Relaxed crystal structures

ScSe2 (C2/m), relaxed in r2SCAN+rVV10:
{"group": "C2/m", "cell": {"a": 14.079, "b": 3.869, "c": 5.346, "beta": 99.15}, "sites": [["Sc", "4i", 0.1757, 0, 0.219], ["Se", "4i", 0.1858, 0, 0.724], ["Se", "4i", 0.4611, 0, 0.7857]]}

ScSbSe3 (Pnma), relaxed in r2SCAN+rVV10:
{"group": "Pnma", "cell": {"a": 9.829, "b": 3.907, "c": 13.692}, "sites": [["Sc", "4c", 0.1526, 0.25, 0.0378], ["Sb", "4c", 0.0454, 0.25, 0.6503], ["Se", "4c", 0.166, 0.25, 0.4759], ["Se", "4c", 0.2909, 0.25, 0.2124], ["Se", "4c", -0.0052, 0.25, 0.883]]}

ScSbSe3 (R3m), relaxed in r2SCAN+rVV10:
{"group": "R3m", "cell": {"a": 3.939, "c": 28.53}, "sites": [["Sc", "3a", 0, 0, 0.6069], ["Sb", "3a", 0, 0, 0.4038], ["Se", "3a", 0, 0, -0.0009], ["Se", "3a", 0, 0, 0.7912], ["Se", "3a", 0, 0, 0.227]]}

ScSbSe3 (I4/m), relaxed in r2SCAN+rVV10:
{"group": "I4/m", "cell": {"a": 17.818, "c": 3.88}, "sites": [["Sc", "8h", 0.7637, 0.6614, 0], ["Sb", "8h", 0.2871, 0.9757, 0], ["Se", "8h", 0.3595, 0.1107, 0], ["Se", "8h", 0.695, 0.521, 0], ["Se", "8h", 0.1699, 0.2031, 0]]}

ScAsSe3 (I4/m), relaxed in r2SCAN+rVV10:
{"group": "I4/m", "cell": {"a": 17.699, "c": 3.737}, "sites": [["Sc", "8h", 0.7672, 0.6642, 0], ["As", "8h", 0.2928, 0.9876, 0], ["Se", "8h", 0.3649, 0.1044, 0], ["Se", "8h", 0.7039, 0.5193, 0], ["Se", "8h", 0.1693, 0.201, 0]]}

ScSbSe2S (I4/m), relaxed in r2SCAN+rVV10:
{"group": "I4/m", "cell": {"a": 17.392, "c": 3.832}, "sites": [["Sc", "8h", 0.7598, 0.6621, 0], ["Sb", "8h", 0.2832, 0.9724, 0], ["Se", "8h", 0.36, 0.1087, 0], ["Se", "8h", 0.6875, 0.5191, 0], ["S", "8h", 0.1745, 0.206, 0]]}

ScSbSe3 (Pnma), relaxed in r2SCAN+rVV10:
{"group": "Pnma", "cell": {"a": 11.681, "b": 3.889, "c": 11.736}, "sites": [["Sc", "4c", 0.1274, 0.75, 0.9401], ["Sb", "4c", 0.3747, 0.25, 0.8147], ["Se", "4c", 0.1558, 0.25, 0.7799], ["Se", "4c", 0.36, 0.75, 0.9725], ["Se", "4c", 0.1001, 0.25, 0.0989]]}

ScSbSe3 (P63/m), relaxed in r2SCAN+rVV10:
{"group": "P6_3/m", "cell": {"a": 16.311, "c": 3.893}, "sites": [["Sc", "6h", 0.3811, 0.9219, 0.75], ["Sb", "6h", 0.1581, 0.7883, 0.25], ["Se", "6h", 0.3163, 0.7877, 0.25], ["Se", "6h", 0.2115, 0.9207, 0.75], ["Se", "6h", 0.4464, 0.0593, 0.25]]}

ScSbSe2S (Pnma), relaxed in r2SCAN:
{"group": "Pnma", "cell": {"a": 11.657, "b": 3.867, "c": 11.636}, "sites": [["Sc", "4c", 0.1334, 0.75, 0.9463], ["Sb", "4c", 0.3787, 0.25, 0.8239], ["Se", "4c", 0.1618, 0.25, 0.7844], ["S", "4c", 0.3566, 0.75, 0.9698], ["Se", "4c", 0.0954, 0.25, 0.1051]]}

ScAsSe3 (P63/m), relaxed in r2SCAN+rVV10:
{"group": "P6_3/m", "cell": {"a": 15.799, "c": 3.785}, "sites": [["Sc", "6h", 0.3784, 0.9236, 0.75], ["As", "6h", 0.1593, 0.7904, 0.25], ["Se", "6h", 0.3068, 0.7822, 0.25], ["Se", "6h", 0.1997, 0.9132, 0.75], ["Se", "6h", 0.4465, 0.0644, 0.25]]}

ScAsSe2S (P63/m), relaxed in r2SCAN+rVV10:
{"group": "P6_3/m", "cell": {"a": 15.596, "c": 3.72}, "sites": [["Sc", "6h", 0.3851, 0.9281, 0.75], ["As", "6h", 0.1601, 0.7902, 0.25], ["Se", "6h", 0.3082, 0.781, 0.25], ["Se", "6h", 0.1994, 0.9142, 0.75], ["S", "6h", 0.446, 0.0581, 0.25]]}

ScAsSe2S (Pnma), relaxed in r2SCAN+rVV10:
{"group": "Pnma", "cell": {"a": 11.154, "b": 3.709, "c": 11.576}, "sites": [["Sc", "4c", 0.1194, 0.75, 0.9318], ["As", "4c", 0.3516, 0.25, 0.7877], ["Se", "4c", 0.1383, 0.25, 0.7598], ["Se", "4c", 0.3673, 0.75, 0.9344], ["S", "4c", 0.1086, 0.25, 0.0818]]}

ScAsSe2S (Pnma), relaxed in r2SCAN+rVV10:
{"group": "Pnma", "cell": {"a": 9.784, "b": 3.738, "c": 13.183}, "sites": [["Sc", "4c", 0.3564, 0.75, 0.5372], ["As", "4c", 0.0624, 0.25, 0.6389], ["Se", "4c", 0.1647, 0.25, 0.471], ["Se", "4c", 0.2019, 0.75, 0.7125], ["S", "4c", 0.4911, 0.25, 0.6143]]}

ScAsSe2S (P21/m), relaxed in r2SCAN+rVV10:
{"group": "P2_1/m", "cell": {"a": 6.677, "b": 3.703, "c": 9.538, "beta": 90.09}, "sites": [["Sc", "2e", 0.0704, 0.25, 0.3433], ["As", "2e", 0.4114, 0.25, 0.7051], ["Se", "2e", 0.0975, 0.25, 0.8308], ["Se", "2e", 0.4112, 0.25, 0.1654], ["S", "2e", 0.7741, 0.25, 0.5082]]}
